Relaxed crystal structures

Ba4Zn4Sn19 (I-43m), relaxed in r2SCAN:
{"group": "I-43m", "cell": {"a": 11.864}, "sites": [["Ba", "8c", 0.1739, 0.1739, 0.1739], ["Zn", "8c", 0.3697, 0.3697, 0.3697], ["Sn", "2a", 0, 0, 0], ["Sn", "12d", 0.25, 0.5, 0], ["Sn", "24g", 0.4121, 0.4121, 0.1569]]}

Ba4Zn4Sn18Ge (I-43m), relaxed in r2SCAN:
{"group": "I-43m", "cell": {"a": 11.807}, "sites": [["Ba", "8c", 0.1703, 0.1703, 0.1703], ["Zn", "8c", 0.3762, 0.3762, 0.3762], ["Ge", "2a", 0, 0, 0], ["Sn", "12d", 0.25, 0.5, 0], ["Sn", "24g", 0.4118, 0.4118, 0.1585]]}

K2Zn3Sn2Sb6 (I-43m), relaxed in r2SCAN:
{"group": "I-43m", "cell": {"a": 11.574}, "sites": [["K", "8c", 0.1921, 0.1921, 0.1921], ["Sn", "8c", 0.3954, 0.3954, 0.3954], ["Zn", "12d", 0.25, 0.5, 0], ["Sb", "24g", 0.412, 0.412, 0.1427]]}

Rb2Zn3Sn2Sb6 (I-43m), relaxed in r2SCAN:
{"group": "I-43m", "cell": {"a": 11.64}, "sites": [["Rb", "8c", 0.1929, 0.1929, 0.1929], ["Sn", "8c", 0.395, 0.395, 0.395], ["Zn", "12d", 0.25, 0.5, 0], ["Sb", "24g", 0.4126, 0.4126, 0.1422]]}

Rb2CdZn2Sn2Sb6 (I-42m), relaxed in r2SCAN:
{"group": "I-42m", "cell": {"a": 11.72, "c": 11.83}, "sites": [["Rb", "8i", 0.1931, 0.1931, 0.1943], ["Sn", "8i", 0.3957, 0.3957, 0.3958], ["Cd", "4d", 0, 0.5, 0.25], ["Zn", "8g", 0.2461, 0, 0.5], ["Sb", "8i", 0.4133, 0.4133, 0.1443], ["Sb", "16j", 0.1465, 0.4077, 0.4204]]}

Sr4Zn4Sn18Ge (I-43m), relaxed in r2SCAN:
{"group": "I-43m", "cell": {"a": 11.758}, "sites": [["Sr", "8c", 0.1602, 0.1602, 0.1602], ["Zn", "8c", 0.3758, 0.3758, 0.3758], ["Ge", "2a", 0, 0, 0], ["Sn", "12d", 0.25, 0.5, 0], ["Sn", "24g", 0.4115, 0.4115, 0.1587]]}

Cs2Zn3Sn2Bi6 (I-43m), relaxed in r2SCAN:
{"group": "I-43m", "cell": {"a": 12.056}, "sites": [["Cs", "8c", 0.1912, 0.1912, 0.1912], ["Sn", "8c", 0.3956, 0.3956, 0.3956], ["Zn", "12d", 0.25, 0.5, 0], ["Bi", "24g", 0.4107, 0.4107, 0.1426]]}

CoZn2Sn (P42/mnm), relaxed in r2SCAN:
{"group": "P4_2/mnm", "cell": {"a": 6.315, "c": 6.81}, "sites": [["Co", "4f", 0.354, 0.354, 0], ["Sn", "4c", 0, 0.5, 0], ["Zn", "8j", 0.1487, 0.1487, 0.2541]]}

K2Zn3Sn2Sb6 (I-4), relaxed in r2SCAN:
{"group": "I-4", "cell": {"a": 11.669, "c": 11.647}, "sites": [["K", "8g", 0.1887, 0.1791, 0.1859], ["Sn", "8g", 0.3674, 0.3735, 0.3759], ["Zn", "2a", 0, 0, 0], ["Zn", "2d", 0, 0.5, 0.75], ["Zn", "8g", 0.2448, 0.5094, 0.0042], ["Sb", "8g", 0.4095, 0.4122, 0.1364], ["Sb", "8g", 0.1299, 0.4253, 0.3966], ["Sb", "8g", 0.412, 0.1362, 0.4126]]}
